Relaxed structures from a DFT study of Ru(acac)3 adsorbed on Ru/Si-terminated CsCl-type RuSi(110)

They can include metastable forms and reference structures, such as a clean host or a free molecule. Learned potentials proposed many of the starting structures, and made any amorphous part.

A slab (C15H21O6Ru57Si56), relaxed in rev-vdW-DF2 with the first 56 atoms held:
155
Lattice="14.3579 0 0 -4.786 11.8446 0 0 0 27.5" pbc="T T F"
Si 3.59 0 6
Si 10.768 0 6
Ru 1.196 0.846 6
Ru 8.375 0.846 6
Si 5.982 1.692 6
Si 13.161 1.692 6
Ru 3.59 2.538 6
Ru 10.768 2.538 6
Si 1.196 3.384 6
Si 8.375 3.384 6
Ru -1.196 4.23 6
Ru 5.982 4.23 6
Si 3.59 5.076 6
Si 10.768 5.076 6
Ru 1.196 5.922 6
Ru 8.375 5.922 6
Si -1.196 6.768 6
Si 5.982 6.768 6
Ru 3.59 7.614 6
Ru 10.768 7.614 6
Si 1.197 8.46 6
Si 8.375 8.46 6
Ru -1.196 9.306 6
Ru 5.982 9.306 6
Si -3.59 10.152 6
Si 3.59 10.152 6
Ru 1.197 10.999 6
Ru 8.375 10.999 6
Si 0 0 8.072
Si 7.179 0 8.072
Ru 4.786 0.846 8.072
Ru 11.965 0.846 8.072
Si 2.393 1.692 8.072
Si 9.572 1.692 8.072
Ru 0 2.538 8.072
Ru 7.179 2.538 8.072
Si 4.786 3.384 8.072
Si 11.965 3.384 8.072
Ru 2.393 4.23 8.072
Ru 9.572 4.23 8.072
Si 0 5.076 8.072
Si 7.179 5.076 8.072
Ru -2.393 5.922 8.072
Ru 4.786 5.922 8.072
Si 2.393 6.768 8.072
Si 9.572 6.768 8.072
Ru 0 7.614 8.072
Ru 7.179 7.614 8.072
Si -2.393 8.46 8.072
Si 4.786 8.46 8.072
Ru 2.393 9.306 8.072
Ru 9.572 9.306 8.072
Si 0 10.152 8.072
Si 7.179 10.152 8.072
Ru -2.393 10.999 8.072
Ru 4.786 10.999 8.072
Ru 1.231 0.796 10.133
Ru 8.402 0.843 10.081
Ru 3.596 2.516 10.092
Ru 10.781 2.539 10.09
Ru -1.192 4.246 10.072
Ru 5.967 4.224 10.061
Ru 1.218 5.933 10.08
Ru 8.375 5.918 10.08
Ru 3.583 7.643 10.085
Ru 10.763 7.608 10.086
Ru -1.244 9.342 10.112
Ru 5.971 9.364 10.103
Ru 1.214 10.968 10.072
Ru 8.387 11.008 10.09
Si 10.787 0.021 10.182
Si 5.995 1.668 10.182
Si 13.157 1.693 10.18
Si 1.188 3.402 10.178
Si 8.377 3.386 10.164
Si 3.593 5.073 10.172
Si 10.767 5.076 10.186
Si -1.199 6.761 10.171
Si 5.991 6.755 10.174
Si 1.173 8.469 10.205
Si 8.371 8.465 10.169
Si -3.593 10.155 10.228
Si 3.563 10.168 10.245
Si -1.169 11.812 10.24
Ru 4.828 0.822 12.149
Ru 11.965 0.843 12.13
Si 2.364 1.737 12.142
Ru -0.028 2.549 12.102
Ru 7.183 2.588 12.096
Ru 2.405 4.234 12.116
Ru 9.566 4.219 12.116
Ru 4.785 5.912 12.105
Ru 11.96 5.913 12.121
Ru -0.03 7.603 12.105
Ru 7.191 7.618 12.108
Si 4.837 8.42 12.14
Ru 9.539 9.282 12.128
Si -2.411 8.451 12.171
Ru 2.447 9.25 12.244
Ru 4.703 11.018 12.231
Si 9.558 1.697 12.276
Si 4.808 3.4 12.268
Si 11.943 3.39 12.297
Si 0.003 5.075 12.317
Si 7.189 5.1 12.311
Si 9.562 6.737 12.318
Si 2.382 6.752 12.262
Si 7.124 10.149 12.331
Si 9.552 11.832 12.25
Ru -2.371 11.027 12.361
Si 7.151 0.085 12.529
Si 0.101 10.131 12.668
O 2.614 11.813 14.237
C 3.798 10.935 14.276
H 4.231 8.838 14.394
C 3.352 9.502 14.367
O -0.336 10.122 14.405
C -1.744 10.292 14.447
C -2.312 11.598 14.595
H -2.072 8.173 14.81
H -3.362 11.582 14.902
C 3.133 0.997 14.969
O 4.389 1.191 15.041
H 1.238 2.07 15.048
H 2.709 3.099 15.074
H -3.492 9.211 15.136
H 9.804 0.601 15.247
C -2.395 9.153 15.191
H 3.22 7.015 15.259
C 2.272 2.146 15.411
C 2.488 9.054 15.442
H 5.623 10.774 15.415
C 4.719 11.398 15.39
Ru 0.887 11.495 15.48
H 1.489 7.178 15.681
C 2.494 7.602 15.837
O 1.749 9.809 16.145
H -2.07 9.231 16.242
H 4.196 11.315 16.361
H 2.269 2.154 16.517
O 6.694 0.967 16.561
H 2.723 7.522 16.91
O -0.516 11.165 16.863
H 7.029 3.45 17.506
C 6.235 1.472 17.647
C 4.199 0.024 17.945
C 7.065 2.598 18.202
C 5.068 1.053 18.32
H 8.117 2.285 18.273
H -2.686 11.575 18.28
C -1.74 11.489 18.838
H -1.641 10.436 19.141
H 6.713 2.925 19.187
H 4.841 1.562 19.256
H 2.993 0.272 19.735

A slab (C15H21O6Ru57Si56), relaxed in rev-vdW-DF2 with the first 56 atoms held:
155
Lattice="14.3579 0 0 -4.786 11.8446 0 0 0 27.5" pbc="T T F"
Si 3.59 0 6
Si 10.768 0 6
Ru 1.196 0.846 6
Ru 8.375 0.846 6
Si 5.982 1.692 6
Si 13.161 1.692 6
Ru 3.59 2.538 6
Ru 10.768 2.538 6
Si 1.196 3.384 6
Si 8.375 3.384 6
Ru -1.196 4.23 6
Ru 5.982 4.23 6
Si 3.59 5.076 6
Si 10.768 5.076 6
Ru 1.196 5.922 6
Ru 8.375 5.922 6
Si -1.196 6.768 6
Si 5.982 6.768 6
Ru 3.59 7.614 6
Ru 10.768 7.614 6
Si 1.197 8.46 6
Si 8.375 8.46 6
Ru -1.196 9.306 6
Ru 5.982 9.306 6
Si -3.59 10.152 6
Si 3.59 10.152 6
Ru 1.197 10.999 6
Ru 8.375 10.999 6
Si 0 0 8.072
Si 7.179 0 8.072
Ru 4.786 0.846 8.072
Ru 11.965 0.846 8.072
Si 2.393 1.692 8.072
Si 9.572 1.692 8.072
Ru 0 2.538 8.072
Ru 7.179 2.538 8.072
Si 4.786 3.384 8.072
Si 11.965 3.384 8.072
Ru 2.393 4.23 8.072
Ru 9.572 4.23 8.072
Si 0 5.076 8.072
Si 7.179 5.076 8.072
Ru -2.393 5.922 8.072
Ru 4.786 5.922 8.072
Si 2.393 6.768 8.072
Si 9.572 6.768 8.072
Ru 0 7.614 8.072
Ru 7.179 7.614 8.072
Si -2.393 8.46 8.072
Si 4.786 8.46 8.072
Ru 2.393 9.306 8.072
Ru 9.572 9.306 8.072
Si 0 10.152 8.072
Si 7.179 10.152 8.072
Ru -2.393 10.999 8.072
Ru 4.786 10.999 8.072
Ru 8.364 0.836 10.082
Ru 1.196 0.857 10.083
Ru 10.761 2.541 10.085
Ru -1.19 4.233 10.084
Ru 5.963 4.274 10.1
Ru 1.223 5.885 10.101
Ru 8.371 5.932 10.089
Ru 3.618 7.572 10.104
Ru 10.778 7.607 10.084
Ru -1.188 9.304 10.083
Ru 5.974 9.307 10.085
Ru 8.377 10.998 10.081
Ru 1.142 11.067 10.139
Si 10.769 0.001 10.183
Si 5.984 1.719 10.194
Si 13.156 1.692 10.173
Ru 3.613 2.499 10.154
Si 1.193 3.379 10.212
Si 8.377 3.4 10.163
Si 3.611 5.057 10.246
Si 10.768 5.078 10.184
Si -1.2 6.759 10.182
Si 5.992 6.772 10.214
Si 1.186 8.455 10.169
Si 8.383 8.466 10.173
Si -3.592 10.148 10.168
Si 3.602 10.156 10.173
Si -1.218 11.834 10.161
Ru 11.972 0.845 12.115
Ru -0.04 2.52 12.127
Ru 7.195 2.563 12.089
Ru 9.565 4.241 12.12
Ru 11.961 5.912 12.128
Ru -0.009 7.598 12.114
Ru 7.204 7.657 12.123
Ru 2.399 9.298 12.082
Ru 9.592 9.306 12.111
Ru -2.392 11.005 12.097
Ru 4.788 11.018 12.127
Si 2.347 1.686 12.178
Ru 2.423 4.23 12.21
Si 2.365 6.804 12.164
Si 4.801 8.51 12.225
Si 0.001 10.1 12.246
Si 2.418 11.805 12.207
Si 9.614 1.715 12.276
Si 11.93 3.378 12.312
Si -0.029 5.056 12.256
Si 7.178 5.09 12.252
Ru 4.776 5.923 12.284
Si 9.582 6.773 12.301
Si -2.405 8.443 12.291
Si 7.211 10.18 12.306
Si 9.547 11.817 12.315
Ru 4.841 0.81 12.433
Si 4.839 3.44 12.567
O 4.885 3.034 14.325
C 5.366 1.688 14.382
H 7.473 2.248 14.417
O 2.472 4.44 14.395
H 4.121 7.277 14.515
C 4.269 6.186 14.557
C 4.406 0.67 14.674
H 6.604 7.553 14.885
H -2.252 10.614 14.873
H 0.041 11.536 14.929
H 7.13 0.6 15.021
C 6.747 1.63 14.981
C 3.009 5.482 15.035
H 1.721 7.17 15.105
C 3.065 0.851 15.21
H 7.479 6.071 15.357
H -3.597 11.68 15.415
C 5.348 5.893 15.465
C -2.525 11.465 15.514
O 2.541 1.949 15.568
C 6.602 6.7 15.579
C 2.037 6.356 15.785
Ru 3.685 3.641 15.884
H 6.687 2.048 15.999
H 1.152 5.789 16.093
O 5.21 4.926 16.29
H 6.707 7.059 16.614
H -2.332 11.188 16.567
H 2.515 6.815 16.664
O 4.755 2.462 17.128
O 2.416 4.122 17.391
C 4.432 2.169 18.343
H 5.517 0.322 18.391
C 2.381 3.572 18.54
C 5.396 1.224 19.01
C 3.318 2.641 19.035
H 0.287 3.609 18.967
H 6.385 1.702 19.079
C 1.221 3.996 19.403
H 1.145 5.093 19.409
H 5.066 0.936 20.014
H 3.174 2.281 20.052
H 1.313 3.628 20.431

A slab (C15H21O6Ru57Si56), relaxed in rev-vdW-DF2 with the first 56 atoms held:
155
Lattice="14.3579 0 0 -4.786 11.8446 0 0 0 27.5" pbc="T T F"
Si 3.59 0 6
Si 10.768 0 6
Ru 1.196 0.846 6
Ru 8.375 0.846 6
Si 5.982 1.692 6
Si 13.161 1.692 6
Ru 3.59 2.538 6
Ru 10.768 2.538 6
Si 1.196 3.384 6
Si 8.375 3.384 6
Ru -1.196 4.23 6
Ru 5.982 4.23 6
Si 3.59 5.076 6
Si 10.768 5.076 6
Ru 1.196 5.922 6
Ru 8.375 5.922 6
Si -1.196 6.768 6
Si 5.982 6.768 6
Ru 3.59 7.614 6
Ru 10.768 7.614 6
Si 1.197 8.46 6
Si 8.375 8.46 6
Ru -1.196 9.306 6
Ru 5.982 9.306 6
Si -3.59 10.152 6
Si 3.59 10.152 6
Ru 1.197 10.999 6
Ru 8.375 10.999 6
Si 0 0 8.072
Si 7.179 0 8.072
Ru 4.786 0.846 8.072
Ru 11.965 0.846 8.072
Si 2.393 1.692 8.072
Si 9.572 1.692 8.072
Ru 0 2.538 8.072
Ru 7.179 2.538 8.072
Si 4.786 3.384 8.072
Si 11.965 3.384 8.072
Ru 2.393 4.23 8.072
Ru 9.572 4.23 8.072
Si 0 5.076 8.072
Si 7.179 5.076 8.072
Ru -2.393 5.922 8.072
Ru 4.786 5.922 8.072
Si 2.393 6.768 8.072
Si 9.572 6.768 8.072
Ru 0 7.614 8.072
Ru 7.179 7.614 8.072
Si -2.393 8.46 8.072
Si 4.786 8.46 8.072
Ru 2.393 9.306 8.072
Ru 9.572 9.306 8.072
Si 0 10.152 8.072
Si 7.179 10.152 8.072
Ru -2.393 10.999 8.072
Ru 4.786 10.999 8.072
Ru 5.983 9.307 10.03
Ru 1.207 0.847 10.083
Ru 8.359 0.84 10.078
Ru 3.592 2.547 10.077
Ru 10.746 2.537 10.071
Ru -1.199 4.222 10.077
Ru 6.005 4.232 10.072
Ru 1.186 5.921 10.084
Ru 8.392 5.928 10.078
Ru 3.549 7.646 10.11
Ru -1.196 9.306 10.1
Ru 8.416 10.967 10.112
Si 5.978 1.706 10.182
Si 13.16 1.704 10.169
Si 1.197 3.384 10.179
Si 8.376 3.384 10.179
Si 3.591 5.064 10.17
Si 10.773 5.063 10.182
Si -1.194 6.771 10.173
Si 5.973 6.783 10.165
Ru 10.727 7.69 10.151
Si 1.195 8.458 10.238
Si 8.356 8.49 10.218
Si 3.61 10.122 10.218
Si -3.587 10.155 10.237
Ru 1.238 10.923 10.151
Si -1.198 11.843 10.173
Si 5.992 11.831 10.164
Ru 4.775 0.838 12.104
Ru 11.961 0.873 12.088
Ru 0.012 2.54 12.114
Ru 7.185 2.537 12.122
Ru 2.381 4.228 12.114
Ru 9.566 4.232 12.122
Ru -2.381 5.93 12.104
Ru 4.79 5.897 12.088
Ru -0.021 7.594 12.139
Ru 7.146 7.611 12.104
Ru -2.372 11.019 12.138
Ru 4.819 11.001 12.104
Si 0.005 0.021 12.158
Si 7.177 0.024 12.177
Si 2.39 6.748 12.16
Si 9.573 6.745 12.178
Si 2.414 1.715 12.332
Si 9.588 1.706 12.273
Si 4.772 3.372 12.298
Si 11.98 3.398 12.299
Si -0.02 5.053 12.332
Si 7.163 5.062 12.274
Si -2.406 8.469 12.289
Si 0.014 10.144 12.288
Ru 2.478 9.292 12.386
Ru 9.489 9.319 12.385
Si 4.877 8.46 12.602
Si 7.088 10.151 12.593
O 4.582 8.31 14.346
O 7.388 10.316 14.334
C 3.178 8.491 14.473
C 8.791 10.128 14.464
C 9.273 8.803 14.667
C 2.685 9.813 14.67
H 13.963 0.405 14.755
H 2.804 6.368 14.758
H 10.335 8.732 14.925
H 1.622 9.875 14.926
H 6.54 0.416 15.073
H 10.17 6.341 15.072
H 1.408 7.431 15.117
H -3.791 11.177 15.108
C 2.503 7.34 15.173
C 8.495 7.715 15.247
C 3.452 10.913 15.241
C 9.473 11.274 15.167
H 8.129 1.212 15.288
H 8.572 5.571 15.309
C 7.515 0.344 15.573
C 9.202 6.431 15.581
O 7.293 7.802 15.648
Ru 5.98 9.327 15.624
O 4.659 10.847 15.631
H 2.828 7.367 16.226
H 9.151 11.247 16.22
H 7.364 0.388 16.665
H 9.365 6.392 16.671
O 4.856 8.376 16.969
O 7.094 10.308 16.955
C 5.026 8.527 18.236
C 6.904 10.201 18.223
H 12.509 0.268 18.74
H 4.168 6.641 18.787
H 3.054 8.013 18.909
C 5.96 9.374 18.851
H 8.866 10.768 18.887
C 4.094 7.698 19.082
C 7.819 11.064 19.055
H 5.952 9.392 19.94
H 7.596 10.986 20.125
H 4.317 7.791 20.151

A slab (C15H21O6Ru57Si56), relaxed in rev-vdW-DF2 with the first 56 atoms held:
155
Lattice="14.3579 0 0 -4.786 11.8446 0 0 0 27.5" pbc="T T F"
Si 3.59 0 6
Si 10.768 0 6
Ru 1.196 0.846 6
Ru 8.375 0.846 6
Si 5.982 1.692 6
Si 13.161 1.692 6
Ru 3.59 2.538 6
Ru 10.768 2.538 6
Si 1.196 3.384 6
Si 8.375 3.384 6
Ru -1.196 4.23 6
Ru 5.982 4.23 6
Si 3.59 5.076 6
Si 10.768 5.076 6
Ru 1.196 5.922 6
Ru 8.375 5.922 6
Si -1.196 6.768 6
Si 5.982 6.768 6
Ru 3.59 7.614 6
Ru 10.768 7.614 6
Si 1.197 8.46 6
Si 8.375 8.46 6
Ru -1.196 9.306 6
Ru 5.982 9.306 6
Si -3.59 10.152 6
Si 3.59 10.152 6
Ru 1.197 10.999 6
Ru 8.375 10.999 6
Si 0 0 8.072
Si 7.179 0 8.072
Ru 4.786 0.846 8.072
Ru 11.965 0.846 8.072
Si 2.393 1.692 8.072
Si 9.572 1.692 8.072
Ru 0 2.538 8.072
Ru 7.179 2.538 8.072
Si 4.786 3.384 8.072
Si 11.965 3.384 8.072
Ru 2.393 4.23 8.072
Ru 9.572 4.23 8.072
Si 0 5.076 8.072
Si 7.179 5.076 8.072
Ru -2.393 5.922 8.072
Ru 4.786 5.922 8.072
Si 2.393 6.768 8.072
Si 9.572 6.768 8.072
Ru 0 7.614 8.072
Ru 7.179 7.614 8.072
Si -2.393 8.46 8.072
Si 4.786 8.46 8.072
Ru 2.393 9.306 8.072
Ru 9.572 9.306 8.072
Si 0 10.152 8.072
Si 7.179 10.152 8.072
Ru -2.393 10.999 8.072
Ru 4.786 10.999 8.072
Ru 1.193 0.849 10.089
Ru 8.329 0.892 10.126
Ru 3.6 2.543 10.083
Ru 10.741 2.562 10.094
Ru -1.202 4.216 10.076
Ru 6.015 4.196 10.116
Ru 1.196 5.922 10.084
Ru 8.375 5.922 10.137
Ru 3.594 7.628 10.076
Ru 10.736 7.648 10.116
Ru -1.208 9.301 10.084
Ru 6.009 9.283 10.092
Ru 1.199 10.995 10.089
Ru 8.422 10.951 10.127
Si 3.589 -0.001 10.165
Si 10.768 0 10.163
Si 5.973 1.687 10.224
Si 13.174 1.7 10.171
Si 1.195 3.382 10.191
Si 8.378 3.392 10.242
Si 3.572 5.073 10.164
Si 10.786 5.075 10.198
Si -1.18 6.771 10.164
Si 5.963 6.768 10.197
Si 1.197 8.462 10.19
Si 8.373 8.453 10.241
Si 3.576 10.144 10.171
Si -3.581 10.156 10.226
Ru 4.758 0.819 12.125
Ru 11.989 0.862 12.092
Si 9.605 1.627 12.143
Ru 0.001 2.542 12.129
Ru 2.388 4.228 12.123
Ru -2.33 5.946 12.104
Ru 4.722 5.897 12.104
Ru 0.003 7.615 12.122
Ru 2.39 9.302 12.129
Si 7.144 10.218 12.141
Ru -2.367 11.023 12.126
Ru 4.761 10.981 12.092
Si 4.749 3.36 12.245
Ru 9.604 4.227 12.203
Si 7.094 5.094 12.186
Si 9.657 6.749 12.181
Ru 7.143 7.618 12.199
Si -2.357 8.484 12.249
Si 0.028 0.016 12.279
Si 2.39 1.708 12.327
Ru 7.186 2.585 12.302
Si 12.007 3.412 12.259
Si 0.038 5.089 12.331
Si 2.354 6.755 12.331
Si 4.741 8.432 12.257
Ru 9.564 9.254 12.304
Si 0.001 10.135 12.327
Si 2.363 11.827 12.277
O 9.237 4.369 14.436
O 7.485 7.497 14.413
C 7.389 2.818 14.693
C 8.791 3.159 14.662
C 7.958 8.695 14.654
C 9.366 8.995 14.704
H 10.802 2.362 14.802
H 5.966 9.544 14.791
H 9.509 1.117 14.923
H 7.199 1.763 14.919
H 9.591 10.043 14.928
H 7.292 10.752 14.937
H 4.887 2.112 15.176
C 9.786 2.154 15.164
H 4.233 3.779 15.233
H -1.892 7.913 15.227
H -2.476 9.605 15.223
C 6.985 9.719 15.161
C 6.377 3.691 15.254
C 10.33 8.087 15.293
C 5.032 3.115 15.597
O 6.553 4.906 15.577
Ru 8.313 5.911 15.568
C -2.655 8.6 15.626
O 10.087 6.894 15.651
H 9.784 2.274 16.261
H 6.977 9.583 16.257
H 4.945 3.069 16.696
H -2.542 8.613 16.722
O 8.938 4.598 16.938
O 7.558 7.175 16.919
C 8.698 4.716 18.197
C 7.517 6.927 18.18
H 5.839 8.193 18.598
H 8.65 2.646 18.762
H 10.262 3.383 18.814
C 8.032 5.785 18.812
H 7.415 8.942 18.916
C 9.199 3.563 19.029
C 6.847 8.002 18.997
H 7.912 5.73 19.893
H 9.073 3.746 20.102
H 6.771 7.727 20.055
